Relaxed structures from a DFT study of an adlayer of CO on Al/Ni-terminated NiAl(110)

They can include metastable forms and reference structures, such as a clean host or a free molecule. Learned potentials proposed many of the starting structures, and made any amorphous part.

A slab (Al32C12Ni32O12), relaxed in rev-vdW-DF2 with the first 32 atoms held:
88
Lattice="9.9787 0 0 -3.3262 9.408 0 0 0 22.5" pbc="T T F"
Ni 0 0 6
Al 2.495 0 6
Ni 4.989 0 6
Al 7.484 0 6
Al -0.832 2.352 6
Ni 1.663 2.352 6
Al 4.158 2.352 6
Ni 6.652 2.352 6
Ni -1.663 4.704 6
Al 0.832 4.704 6
Ni 3.326 4.704 6
Al 5.821 4.704 6
Al -2.495 7.056 6
Ni 0 7.056 6
Al 2.495 7.056 6
Ni 4.989 7.056 6
Al 0.832 1.176 8.037
Ni 3.326 1.176 8.037
Al 5.821 1.176 8.037
Ni 8.316 1.176 8.037
Ni 0 3.528 8.037
Al 2.495 3.528 8.037
Ni 4.989 3.528 8.037
Al 7.484 3.528 8.037
Al -0.832 5.88 8.037
Ni 1.663 5.88 8.037
Al 4.158 5.88 8.037
Ni 6.653 5.88 8.037
Ni -1.663 8.232 8.037
Al 0.832 8.232 8.037
Ni 3.326 8.232 8.037
Al 5.821 8.232 8.037
Al 7.467 0.015 10.045
Ni 9.974 0.005 10.048
Al 4.165 2.349 10.045
Ni 1.659 2.357 10.048
Al 9.13 2.367 10.045
Al 0.814 4.719 10.045
Ni 3.322 4.709 10.048
Al 5.829 4.701 10.046
Al -2.487 7.053 10.045
Al 2.477 7.071 10.045
Ni 4.985 7.061 10.048
Al -0.824 9.405 10.045
Ni 4.984 0.006 10.215
Ni 6.647 2.358 10.215
Ni 8.311 4.71 10.214
Ni -0.005 7.062 10.215
Al 0.821 1.187 11.981
Al 2.484 3.539 11.981
Al 4.147 5.891 11.981
Al 5.811 8.243 11.981
Ni 3.262 1.226 12.128
Ni 8.358 1.151 12.13
Ni 0.043 3.503 12.13
Ni 4.925 3.578 12.128
Ni 1.706 5.855 12.129
Ni 6.589 5.931 12.128
Ni 3.369 8.207 12.129
Ni -1.727 8.282 12.128
Al 5.811 1.187 12.21
Al 7.474 3.539 12.21
Al -0.841 5.891 12.21
Al 0.822 8.243 12.21
C 8.641 0.96 13.871
C 2.978 1.437 13.867
C 0.325 3.312 13.871
C 4.64 3.79 13.867
C 1.989 5.664 13.871
C 6.304 6.142 13.867
C 3.652 8.016 13.871
C -2.011 8.493 13.867
C 5.812 1.202 14.224
C 7.474 3.555 14.224
C -0.841 5.907 14.224
C 0.823 8.258 14.224
O 8.81 0.847 15.01
O 2.81 1.562 15.005
O 0.494 3.199 15.01
O 4.473 3.914 15.005
O 2.157 5.551 15.01
O 6.136 6.267 15.005
O 3.821 7.903 15.01
O -2.179 8.618 15.005
O 5.812 1.211 15.37
O 7.472 3.564 15.37
O -0.842 5.915 15.37
O 0.822 8.267 15.37

A slab (Al32C13Ni32O13), relaxed in rev-vdW-DF2 with the first 32 atoms held:
90
Lattice="9.9787 0 0 -3.3262 9.408 0 0 0 22.5" pbc="T T F"
Ni 0 0 6
Al 2.495 0 6
Ni 4.989 0 6
Al 7.484 0 6
Al -0.832 2.352 6
Ni 1.663 2.352 6
Al 4.158 2.352 6
Ni 6.652 2.352 6
Ni -1.663 4.704 6
Al 0.832 4.704 6
Ni 3.326 4.704 6
Al 5.821 4.704 6
Al -2.495 7.056 6
Ni 0 7.056 6
Al 2.495 7.056 6
Ni 4.989 7.056 6
Al 0.832 1.176 8.037
Ni 3.326 1.176 8.037
Al 5.821 1.176 8.037
Ni 8.316 1.176 8.037
Ni 0 3.528 8.037
Al 2.495 3.528 8.037
Ni 4.989 3.528 8.037
Al 7.484 3.528 8.037
Al -0.832 5.88 8.037
Ni 1.663 5.88 8.037
Al 4.158 5.88 8.037
Ni 6.653 5.88 8.037
Ni -1.663 8.232 8.037
Al 0.832 8.232 8.037
Ni 3.326 8.232 8.037
Al 5.821 8.232 8.037
Al 2.473 0.009 10.045
Al 7.477 0.001 10.034
Al -0.823 2.355 10.033
Al 4.149 2.355 10.034
Ni 6.645 2.354 10.049
Ni -1.655 4.727 10.049
Al 0.836 4.705 10.029
Al 5.809 4.721 10.033
Al 2.499 7.047 10.044
Al 7.471 7.068 10.029
Ni 0.016 7.092 10.113
Ni 1.625 9.368 10.118
Ni 9.965 0.005 10.196
Ni 1.665 2.355 10.2
Ni 3.323 4.703 10.198
Ni 4.979 7.068 10.201
Al 5.809 1.183 11.983
Al 7.481 3.549 11.965
Al -0.834 5.901 11.999
Ni 3.357 1.15 12.093
Ni 8.252 1.247 12.104
Ni 5.053 3.509 12.106
Ni -0.062 3.588 12.11
Ni 1.642 5.868 12.088
Ni 6.705 5.859 12.113
Ni -1.693 8.225 12.09
Ni 3.266 8.269 12.092
Al 0.812 1.197 12.192
Al 2.498 3.521 12.19
Al 4.162 5.885 12.194
Al 0.797 8.21 12.207
Al 5.789 8.249 12.189
C 3.649 1.141 13.841
C 7.967 1.521 13.833
C 5.39 3.342 13.839
C -0.376 3.812 13.843
C 7.004 5.649 13.849
C 3.148 8.554 13.838
C 1.554 5.791 13.855
C -1.747 8.128 13.857
C 0.775 1.288 14.207
C 2.572 3.457 14.197
C 4.241 5.895 14.209
C 0.696 8.077 14.249
C 5.691 8.31 14.195
O 3.855 1.168 14.983
O 7.819 1.678 14.97
O 5.58 3.26 14.977
O -0.552 3.936 14.98
O 7.173 5.531 14.987
O 1.479 5.712 15.009
O -1.8 8.039 15.012
O 3.101 8.764 14.978
O 0.73 1.336 15.35
O 2.627 3.432 15.34
O 5.642 8.361 15.338
O 4.289 5.877 15.353
O 0.656 8.026 15.387

A slab (Al32C13Ni32O13), relaxed in rev-vdW-DF2 with the first 32 atoms held:
90
Lattice="9.9787 0 0 -3.3262 9.408 0 0 0 22.5" pbc="T T F"
Ni 0 0 6
Al 2.495 0 6
Ni 4.989 0 6
Al 7.484 0 6
Al -0.832 2.352 6
Ni 1.663 2.352 6
Al 4.158 2.352 6
Ni 6.652 2.352 6
Ni -1.663 4.704 6
Al 0.832 4.704 6
Ni 3.326 4.704 6
Al 5.821 4.704 6
Al -2.495 7.056 6
Ni 0 7.056 6
Al 2.495 7.056 6
Ni 4.989 7.056 6
Al 0.832 1.176 8.037
Ni 3.326 1.176 8.037
Al 5.821 1.176 8.037
Ni 8.316 1.176 8.037
Ni 0 3.528 8.037
Al 2.495 3.528 8.037
Ni 4.989 3.528 8.037
Al 7.484 3.528 8.037
Al -0.832 5.88 8.037
Ni 1.663 5.88 8.037
Al 4.158 5.88 8.037
Ni 6.653 5.88 8.037
Ni -1.663 8.232 8.037
Al 0.832 8.232 8.037
Ni 3.326 8.232 8.037
Al 5.821 8.232 8.037
Al 2.501 0.018 10.031
Al -0.817 2.363 10.031
Al 4.167 2.358 10.041
Al 0.833 4.715 10.041
Al 5.817 4.684 10.025
Al 2.478 7.046 10.025
Ni 5.004 0.031 10.085
Ni 6.657 2.315 10.117
Ni -1.639 4.728 10.085
Ni 3.305 4.675 10.063
Ni -0.036 7.048 10.117
Ni 4.989 7.055 10.116
Al 7.465 7.067 10.06
Al 4.174 9.393 10.059
Ni 0.017 0.024 10.2
Ni 1.672 2.364 10.191
Al 7.514 3.559 12.005
Al 4.105 5.806 12.011
Al 0.852 8.271 12.005
Ni 3.348 1.228 12.099
Ni 8.309 1.249 12.093
Ni 5.114 3.395 12.124
Ni 0.041 3.566 12.099
Ni 6.524 5.897 12.083
Ni 1.497 5.953 12.124
Ni 3.386 8.116 12.083
Ni -1.591 8.251 12.093
Al 5.857 1.062 12.175
Al 0.847 1.198 12.202
Al 2.534 3.584 12.168
Al -0.951 5.877 12.175
Al 5.85 8.273 12.186
C 8.179 1.581 13.831
C 5.537 3.239 13.848
C 5.925 5.859 13.762
C 1.209 6.298 13.848
C 3.549 7.546 13.764
C -1.23 8.24 13.831
C 3.402 1.39 13.866
C 0.173 3.671 13.866
C 5.796 0.49 14.125
C 2.914 4.121 14.074
C -1.472 5.631 14.124
C 0.848 1.199 14.219
C 5.981 8.451 14.213
O 5.681 5.781 14.894
O 3.557 7.29 14.897
O 3.457 1.503 15.017
O 8.131 1.817 14.966
O 5.741 3.172 14.984
O 0.259 3.76 15.017
O 1.079 6.467 14.985
O -0.989 8.275 14.965
O 5.781 0.215 15.238
O 3.114 4.404 15.17
O -1.729 5.527 15.237
O 0.864 1.222 15.362
O 6.003 8.477 15.357

A slab (Al32C13Ni32O13), relaxed in rev-vdW-DF2 with the first 32 atoms held:
90
Lattice="9.9787 0 0 -3.3262 9.408 0 0 0 22.5" pbc="T T F"
Ni 0 0 6
Al 2.495 0 6
Ni 4.989 0 6
Al 7.484 0 6
Al -0.832 2.352 6
Ni 1.663 2.352 6
Al 4.158 2.352 6
Ni 6.652 2.352 6
Ni -1.663 4.704 6
Al 0.832 4.704 6
Ni 3.326 4.704 6
Al 5.821 4.704 6
Al -2.495 7.056 6
Ni 0 7.056 6
Al 2.495 7.056 6
Ni 4.989 7.056 6
Al 0.832 1.176 8.037
Ni 3.326 1.176 8.037
Al 5.821 1.176 8.037
Ni 8.316 1.176 8.037
Ni 0 3.528 8.037
Al 2.495 3.528 8.037
Ni 4.989 3.528 8.037
Al 7.484 3.528 8.037
Al -0.832 5.88 8.037
Ni 1.663 5.88 8.037
Al 4.158 5.88 8.037
Ni 6.653 5.88 8.037
Ni -1.663 8.232 8.037
Al 0.832 8.232 8.037
Ni 3.326 8.232 8.037
Al 5.821 8.232 8.037
Al 7.489 0.006 10.042
Al 4.136 2.357 10.041
Al 5.805 4.712 10.028
Al -2.492 7.071 10.033
Al 2.52 7.065 10.018
Al -0.826 9.39 10.015
Ni 5.009 0.032 10.092
Ni 9.958 0.003 10.11
Ni 1.661 2.335 10.128
Ni 6.611 2.328 10.104
Al 9.138 2.359 10.069
Ni -1.669 4.737 10.057
Al 0.828 4.676 10.085
Ni 0.017 7.027 10.084
Ni 3.318 4.71 10.197
Ni 5.004 7.063 10.192
Al 7.459 3.565 11.981
Al 0.872 8.251 11.992
Al 0.828 1.093 12.051
Ni 3.249 1.177 12.068
Ni 8.134 1.253 12.128
Ni 5.024 3.477 12.086
Al -0.807 5.84 12.055
Ni 6.675 5.893 12.073
Ni 1.708 5.98 12.079
Ni -1.539 8.146 12.094
Ni 3.398 8.225 12.092
Al 5.723 1.133 12.2
Al 2.485 3.553 12.173
Al 4.193 5.862 12.201
Al 5.875 8.265 12.172
Ni -0.042 3.454 12.308
C 0.365 2.13 13.71
C -0.59 4.601 13.721
C 2.84 1.106 13.802
C 5.245 3.387 13.843
C 6.858 5.821 13.838
C 1.531 6.343 13.81
C -1.136 7.834 13.806
C 7.852 1.593 13.859
C 3.618 8.276 13.851
C 6.279 8.659 14.114
C 5.316 0.748 14.168
C 2.429 3.767 14.185
C 4.223 5.801 14.228
O 2.632 1.009 14.937
O 0.302 2.127 14.884
O -0.627 4.592 14.896
O 1.468 6.581 14.94
O -0.947 7.688 14.937
O 7.715 1.816 14.985
O 5.393 3.349 14.992
O 6.973 5.789 14.987
O 3.746 8.334 15.001
O 6.486 8.86 15.223
O 5.114 0.562 15.279
O 2.307 3.863 15.318
O 4.252 5.785 15.369

A slab (Al32C13Ni32O13), relaxed in rev-vdW-DF2 with the first 32 atoms held:
90
Lattice="9.9787 0 0 -3.3262 9.408 0 0 0 22.5" pbc="T T F"
Ni 0 0 6
Al 2.495 0 6
Ni 4.989 0 6
Al 7.484 0 6
Al -0.832 2.352 6
Ni 1.663 2.352 6
Al 4.158 2.352 6
Ni 6.652 2.352 6
Ni -1.663 4.704 6
Al 0.832 4.704 6
Ni 3.326 4.704 6
Al 5.821 4.704 6
Al -2.495 7.056 6
Ni 0 7.056 6
Al 2.495 7.056 6
Ni 4.989 7.056 6
Al 0.832 1.176 8.037
Ni 3.326 1.176 8.037
Al 5.821 1.176 8.037
Ni 8.316 1.176 8.037
Ni 0 3.528 8.037
Al 2.495 3.528 8.037
Ni 4.989 3.528 8.037
Al 7.484 3.528 8.037
Al -0.832 5.88 8.037
Ni 1.663 5.88 8.037
Al 4.158 5.88 8.037
Ni 6.653 5.88 8.037
Ni -1.663 8.232 8.037
Al 0.832 8.232 8.037
Ni 3.326 8.232 8.037
Al 5.821 8.232 8.037
Al 7.459 0.012 10.033
Al 4.175 2.353 10.029
Ni 6.67 2.399 10.041
Al 5.804 4.748 10.027
Ni -1.664 4.779 10.044
Al 2.483 7.027 10.043
Al 7.459 7.09 10.031
Al -0.845 9.391 10.037
Ni 9.943 0.011 10.136
Al -0.81 2.382 10.056
Ni 1.706 2.352 10.132
Al 0.817 4.676 10.07
Ni -0.002 7.032 10.143
Ni 1.614 9.337 10.113
Ni 3.317 4.697 10.189
Ni 4.959 7.079 10.201
Al 0.856 1.17 12.037
Al 5.819 1.194 11.95
Al 7.499 3.615 11.966
Ni 3.429 1.127 12.076
Ni 8.199 1.294 12.09
Ni 5.104 3.547 12.096
Ni 1.679 5.793 12.092
Al -0.874 5.902 12.093
Ni 6.637 5.975 12.088
Ni -1.775 8.288 12.109
Ni 3.193 8.256 12.094
Al 2.564 3.483 12.186
Al 4.15 5.891 12.199
Al 0.749 8.147 12.197
Al 5.715 8.314 12.184
Ni -0.016 3.484 12.308
C 0.479 2.222 13.719
C -0.824 4.514 13.689
C 3.874 1.025 13.795
C 7.827 1.513 13.817
C 5.54 3.507 13.817
C 6.945 6.124 13.835
C 2.958 8.401 13.843
C -1.883 8.886 13.799
C 1.626 5.646 13.862
C 0.296 7.753 14.146
C 2.819 3.366 14.202
C 4.257 5.932 14.224
C 5.587 8.469 14.204
O 4.188 0.98 14.91
O 7.636 1.649 14.947
O 0.408 2.195 14.893
O 5.784 3.519 14.948
O -0.975 4.436 14.855
O -1.892 9.183 14.921
O 1.575 5.54 15.013
O 7.138 6.223 14.971
O 2.823 8.481 14.991
O 2.968 3.302 15.332
O 0.077 7.571 15.255
O 5.506 8.566 15.339
O 4.324 5.942 15.366

A slab (Al32C14Ni32O14), relaxed in rev-vdW-DF2 with the first 32 atoms held:
92
Lattice="9.9787 0 0 -3.3262 9.408 0 0 0 22.5" pbc="T T F"
Ni 0 0 6
Al 2.495 0 6
Ni 4.989 0 6
Al 7.484 0 6
Al -0.832 2.352 6
Ni 1.663 2.352 6
Al 4.158 2.352 6
Ni 6.652 2.352 6
Ni -1.663 4.704 6
Al 0.832 4.704 6
Ni 3.326 4.704 6
Al 5.821 4.704 6
Al -2.495 7.056 6
Ni 0 7.056 6
Al 2.495 7.056 6
Ni 4.989 7.056 6
Al 0.832 1.176 8.037
Ni 3.326 1.176 8.037
Al 5.821 1.176 8.037
Ni 8.316 1.176 8.037
Ni 0 3.528 8.037
Al 2.495 3.528 8.037
Ni 4.989 3.528 8.037
Al 7.484 3.528 8.037
Al -0.832 5.88 8.037
Ni 1.663 5.88 8.037
Al 4.158 5.88 8.037
Ni 6.653 5.88 8.037
Ni -1.663 8.232 8.037
Al 0.832 8.232 8.037
Ni 3.326 8.232 8.037
Al 5.821 8.232 8.037
Al 2.476 0.017 10.028
Al 4.179 2.332 10.027
Al 0.813 4.721 10.028
Al 2.515 7.036 10.027
Al -0.832 2.421 10.052
Ni 1.689 2.366 10.059
Al 5.822 4.633 10.052
Ni 3.302 4.687 10.06
Al -2.495 7.125 10.052
Ni 0.026 7.07 10.059
Al 4.159 9.337 10.052
Ni 1.639 9.391 10.06
Ni -0.007 0.068 10.177
Ni 6.66 2.281 10.178
Ni -1.67 4.772 10.177
Ni 4.997 6.985 10.178
Ni 8.316 1.173 12.004
Al 2.496 3.526 11.976
Ni 6.654 5.877 12.004
Al 0.833 8.23 11.976
Al 7.487 3.525 12.112
Al 5.824 8.229 12.113
Al 5.884 0.957 12.158
Ni 3.328 1.174 12.151
Al 0.771 1.39 12.153
Al 4.221 5.662 12.157
Ni 1.664 5.878 12.151
Al -0.892 6.094 12.154
Ni 4.979 3.243 12.275
Ni 0.013 3.81 12.279
Ni 3.316 7.947 12.275
Ni -1.65 8.514 12.279
C 3.666 2.503 13.532
C 1.332 4.55 13.534
C 2.003 7.207 13.532
C -0.331 9.254 13.534
C 8.319 1.173 13.775
C 6.145 3.285 13.764
C -1.143 3.767 13.771
C 6.655 5.877 13.775
C 4.482 7.989 13.764
C -2.806 8.471 13.771
C 0.946 1.731 14.146
C -0.718 6.435 14.147
C 5.712 0.618 14.156
C 4.049 5.321 14.153
O 3.598 2.508 14.716
O 1.402 4.543 14.718
O 1.935 7.212 14.716
O -0.261 9.247 14.717
O 8.32 1.174 14.93
O 6.183 3.236 14.932
O -1.188 3.815 14.938
O 6.656 5.878 14.929
O 4.52 7.94 14.932
O -2.851 8.519 14.938
O 5.61 0.391 15.265
O 1.054 1.955 15.256
O 3.946 5.095 15.262
O -0.61 6.659 15.257

A slab (Al32C14Ni32O14), relaxed in rev-vdW-DF2 with the first 32 atoms held:
92
Lattice="9.9787 0 0 -3.3262 9.408 0 0 0 22.5" pbc="T T F"
Ni 0 0 6
Al 2.495 0 6
Ni 4.989 0 6
Al 7.484 0 6
Al -0.832 2.352 6
Ni 1.663 2.352 6
Al 4.158 2.352 6
Ni 6.652 2.352 6
Ni -1.663 4.704 6
Al 0.832 4.704 6
Ni 3.326 4.704 6
Al 5.821 4.704 6
Al -2.495 7.056 6
Ni 0 7.056 6
Al 2.495 7.056 6
Ni 4.989 7.056 6
Al 0.832 1.176 8.037
Ni 3.326 1.176 8.037
Al 5.821 1.176 8.037
Ni 8.316 1.176 8.037
Ni 0 3.528 8.037
Al 2.495 3.528 8.037
Ni 4.989 3.528 8.037
Al 7.484 3.528 8.037
Al -0.832 5.88 8.037
Ni 1.663 5.88 8.037
Al 4.158 5.88 8.037
Ni 6.653 5.88 8.037
Ni -1.663 8.232 8.037
Al 0.832 8.232 8.037
Ni 3.326 8.232 8.037
Al 5.821 8.232 8.037
Al 2.494 0.047 10.017
Al 4.159 2.354 10.03
Al 5.823 4.656 10.018
Al 0.831 4.751 10.017
Al 2.496 7.058 10.03
Al 4.16 9.36 10.018
Ni 4.989 0.002 10.053
Ni 6.691 2.319 10.119
Al -0.83 2.351 10.075
Ni 1.628 2.385 10.119
Ni 3.326 4.706 10.053
Ni 5.028 7.023 10.119
Al -2.493 7.056 10.075
Ni -0.035 7.089 10.119
Ni -1.663 4.703 10.197
Ni -3.326 9.407 10.197
Ni 8.212 1.042 12.071
Al 5.801 1.067 12.068
Ni 3.138 1.341 12.065
Ni 5.186 3.36 12.067
Al 2.521 3.636 12.069
Ni 0.111 3.661 12.071
Ni 6.549 5.746 12.071
Al 4.138 5.772 12.069
Ni 1.476 6.045 12.064
Ni 3.523 8.064 12.067
Al 0.858 8.34 12.068
Ni -1.553 8.365 12.071
Al 0.711 1.243 12.193
Al 7.611 3.46 12.195
Al -0.952 5.947 12.192
Al 5.948 8.164 12.195
C 5 0.008 13.687
C 3.337 4.712 13.688
C 7.776 0.891 13.789
C 2.968 1.795 13.792
C 5.358 2.917 13.796
C 0.553 3.817 13.787
C 6.113 5.595 13.789
C 1.305 6.499 13.791
C 3.695 7.62 13.796
C -1.11 8.521 13.787
C 0.409 1.257 14.214
C 7.919 3.451 14.214
C -1.253 5.961 14.213
C 6.256 8.155 14.216
O 4.995 0.003 14.866
O 7.553 0.754 14.92
O 2.91 1.984 14.93
O 5.417 2.73 14.935
O 0.776 3.956 14.918
O 3.332 4.707 14.866
O 5.89 5.458 14.92
O 1.247 6.688 14.929
O 3.754 7.434 14.935
O -0.887 8.66 14.917
O 0.24 1.336 15.341
O 8.09 3.374 15.342
O -1.422 6.04 15.341
O 6.427 8.078 15.343

A slab (Al32C14Ni32O14), relaxed in rev-vdW-DF2 with the first 32 atoms held:
92
Lattice="9.9787 0 0 -3.3262 9.408 0 0 0 22.5" pbc="T T F"
Ni 0 0 6
Al 2.495 0 6
Ni 4.989 0 6
Al 7.484 0 6
Al -0.832 2.352 6
Ni 1.663 2.352 6
Al 4.158 2.352 6
Ni 6.652 2.352 6
Ni -1.663 4.704 6
Al 0.832 4.704 6
Ni 3.326 4.704 6
Al 5.821 4.704 6
Al -2.495 7.056 6
Ni 0 7.056 6
Al 2.495 7.056 6
Ni 4.989 7.056 6
Al 0.832 1.176 8.037
Ni 3.326 1.176 8.037
Al 5.821 1.176 8.037
Ni 8.316 1.176 8.037
Ni 0 3.528 8.037
Al 2.495 3.528 8.037
Ni 4.989 3.528 8.037
Al 7.484 3.528 8.037
Al -0.832 5.88 8.037
Ni 1.663 5.88 8.037
Al 4.158 5.88 8.037
Ni 6.653 5.88 8.037
Ni -1.663 8.232 8.037
Al 0.832 8.232 8.037
Ni 3.326 8.232 8.037
Al 5.821 8.232 8.037
Al 2.493 0.047 10.017
Al 4.158 2.352 10.03
Al 5.823 4.656 10.017
Al 0.83 4.751 10.017
Al 2.495 7.056 10.03
Al 4.159 9.36 10.018
Ni 4.989 0 10.053
Ni 6.69 2.318 10.119
Al -0.831 2.351 10.075
Ni 1.626 2.384 10.119
Ni 3.326 4.704 10.053
Ni 5.027 7.023 10.119
Al -2.494 7.055 10.076
Ni -0.036 7.089 10.119
Ni 0 0 10.197
Ni -1.663 4.704 10.198
Ni 8.209 1.041 12.072
Al 5.799 1.067 12.067
Ni 3.134 1.343 12.066
Ni 5.183 3.361 12.065
Al 2.519 3.636 12.069
Ni 0.108 3.661 12.071
Ni 6.547 5.745 12.072
Al 4.136 5.771 12.068
Ni 1.473 6.046 12.065
Ni 3.521 8.064 12.067
Al 0.856 8.34 12.068
Ni -1.554 8.366 12.072
Al 0.709 1.243 12.195
Al 7.609 3.459 12.195
Al -0.954 5.948 12.194
Al 5.946 8.163 12.196
C 3.327 4.703 13.688
C 1.663 9.407 13.684
C 7.769 0.888 13.789
C 2.964 1.791 13.794
C 5.353 2.912 13.794
C 0.548 3.814 13.788
C 6.107 5.592 13.789
C 1.301 6.494 13.794
C 3.691 7.615 13.795
C -1.114 8.518 13.789
C 0.403 1.254 14.216
C 7.914 3.449 14.215
C -1.259 5.958 14.214
C 6.251 8.152 14.217
O 4.99 -0.001 14.863
O 7.546 0.75 14.919
O 2.905 1.979 14.932
O 5.413 2.724 14.932
O 0.771 3.952 14.919
O 3.327 4.703 14.866
O 5.884 5.455 14.919
O 1.242 6.683 14.932
O 3.75 7.428 14.934
O -0.892 8.657 14.919
O 0.233 1.333 15.343
O 8.084 3.371 15.343
O -1.429 6.036 15.342
O 6.421 8.074 15.344

A slab (Al32C14Ni32O14), relaxed in rev-vdW-DF2 with the first 32 atoms held:
92
Lattice="9.9787 0 0 -3.3262 9.408 0 0 0 22.5" pbc="T T F"
Ni 0 0 6
Al 2.495 0 6
Ni 4.989 0 6
Al 7.484 0 6
Al -0.832 2.352 6
Ni 1.663 2.352 6
Al 4.158 2.352 6
Ni 6.652 2.352 6
Ni -1.663 4.704 6
Al 0.832 4.704 6
Ni 3.326 4.704 6
Al 5.821 4.704 6
Al -2.495 7.056 6
Ni 0 7.056 6
Al 2.495 7.056 6
Ni 4.989 7.056 6
Al 0.832 1.176 8.037
Ni 3.326 1.176 8.037
Al 5.821 1.176 8.037
Ni 8.316 1.176 8.037
Ni 0 3.528 8.037
Al 2.495 3.528 8.037
Ni 4.989 3.528 8.037
Al 7.484 3.528 8.037
Al -0.832 5.88 8.037
Ni 1.663 5.88 8.037
Al 4.158 5.88 8.037
Ni 6.653 5.88 8.037
Ni -1.663 8.232 8.037
Al 0.832 8.232 8.037
Ni 3.326 8.232 8.037
Al 5.821 8.232 8.037
Al 2.464 0.035 10.033
Al 4.167 2.333 10.049
Al 5.832 4.644 10.016
Al 0.828 4.737 10.023
Al 2.509 7.038 10.041
Al 4.144 9.327 10.043
Ni 6.656 2.258 10.128
Al -0.834 2.414 10.052
Ni 1.676 2.386 10.116
Ni 3.312 4.684 10.087
Ni -1.636 4.799 10.146
Al -2.506 7.126 10.063
Ni 0.014 7.087 10.076
Ni 1.628 9.381 10.052
Ni -0.015 0.065 10.183
Ni 4.991 6.984 10.163
Ni 8.249 1.126 12.002
Al 2.529 3.544 12.033
Al 7.536 3.515 12.019
Ni 6.611 5.822 12.003
Al 0.809 8.256 11.989
Al 5.817 1.017 12.148
Ni 5.158 3.371 12.123
Al 5.794 8.202 12.104
Ni 3.294 1.184 12.211
Al 0.709 1.396 12.169
Ni 0.042 3.819 12.231
Al 4.192 5.696 12.166
Ni 1.654 5.893 12.167
Al -0.921 6.101 12.156
Ni 3.298 7.982 12.313
Ni -1.674 8.525 12.259
C 1.911 7.227 13.548
C 3.267 2.445 13.646
C 1.23 4.563 13.552
C -0.425 9.222 13.557
C -1.287 3.754 13.677
C -2.914 8.444 13.731
C 8.197 1.183 13.772
C 5.756 3.277 13.816
C 6.605 5.862 13.775
C 4.369 7.986 13.827
C 5.596 0.641 14.121
C 0.785 1.724 14.185
C 3.944 5.335 14.152
C -0.785 6.426 14.16
O 1.269 4.562 14.736
O 1.839 7.233 14.733
O -0.371 9.212 14.742
O 3.373 2.488 14.816
O -1.286 3.824 14.849
O 8.148 1.194 14.925
O 6.002 3.246 14.945
O 6.572 5.844 14.928
O -2.913 8.506 14.902
O 4.47 7.951 14.986
O 5.444 0.415 15.228
O 0.788 1.953 15.298
O 3.779 5.142 15.262
O -0.725 6.646 15.272

A slab (Al32C16Ni32O16), relaxed in rev-vdW-DF2 with the first 32 atoms held:
96
Lattice="9.9787 0 0 -3.3262 9.408 0 0 0 22.5" pbc="T T F"
Ni 0 0 6
Al 2.495 0 6
Ni 4.989 0 6
Al 7.484 0 6
Al -0.832 2.352 6
Ni 1.663 2.352 6
Al 4.158 2.352 6
Ni 6.652 2.352 6
Ni -1.663 4.704 6
Al 0.832 4.704 6
Ni 3.326 4.704 6
Al 5.821 4.704 6
Al -2.495 7.056 6
Ni 0 7.056 6
Al 2.495 7.056 6
Ni 4.989 7.056 6
Al 0.832 1.176 8.037
Ni 3.326 1.176 8.037
Al 5.821 1.176 8.037
Ni 8.316 1.176 8.037
Ni 0 3.528 8.037
Al 2.495 3.528 8.037
Ni 4.989 3.528 8.037
Al 7.484 3.528 8.037
Al -0.832 5.88 8.037
Ni 1.663 5.88 8.037
Al 4.158 5.88 8.037
Ni 6.653 5.88 8.037
Ni -1.663 8.232 8.037
Al 0.832 8.232 8.037
Ni 3.326 8.232 8.037
Al 5.821 8.232 8.037
Al 2.497 0.003 10.01
Al 7.486 0.004 10.01
Al -0.829 2.355 10.01
Al 4.16 2.355 10.01
Al 0.834 4.707 10.01
Al 5.823 4.707 10.01
Al -2.493 7.059 10.009
Al 2.497 7.059 10.01
Ni 0.002 0.003 10.178
Ni 4.991 0.003 10.179
Ni 1.666 2.355 10.178
Ni 6.655 2.356 10.181
Ni -1.662 4.706 10.18
Ni 3.328 4.707 10.178
Ni 0.002 7.059 10.179
Ni 4.991 7.059 10.179
Ni 3.331 1.182 12.027
Ni 8.32 1.183 12.027
Ni 0.007 3.533 12.027
Ni 4.995 3.535 12.027
Ni 1.667 5.885 12.027
Ni 6.655 5.888 12.027
Ni -1.66 8.237 12.026
Ni 3.33 8.239 12.027
Al 0.835 1.18 12.171
Al 5.824 1.181 12.173
Al 2.499 3.533 12.172
Al 7.489 3.534 12.176
Al -0.829 5.884 12.172
Al 4.16 5.885 12.172
Al 0.834 8.236 12.173
Al 5.823 8.238 12.172
C 3.341 1.19 13.796
C 8.329 1.197 13.796
C 0.019 3.541 13.796
C 5.008 3.547 13.796
C 1.674 5.893 13.795
C 6.662 5.899 13.795
C -1.653 8.243 13.795
C 3.335 8.25 13.796
C 0.848 1.19 14.191
C 5.837 1.197 14.194
C 2.516 3.545 14.193
C 7.505 3.552 14.197
C -0.82 5.892 14.192
C 4.169 5.9 14.192
C 0.842 8.246 14.193
C 5.831 8.253 14.193
O 3.346 1.195 14.956
O 8.335 1.204 14.956
O 0.026 3.546 14.956
O 5.015 3.556 14.956
O 1.678 5.897 14.956
O 6.667 5.907 14.956
O -1.65 8.246 14.955
O 3.339 8.256 14.956
O 0.853 1.194 15.332
O 5.842 1.203 15.335
O 2.521 3.549 15.334
O 7.51 3.558 15.337
O -0.816 5.896 15.332
O 4.173 5.905 15.333
O 0.845 8.249 15.333
O 5.834 8.259 15.333
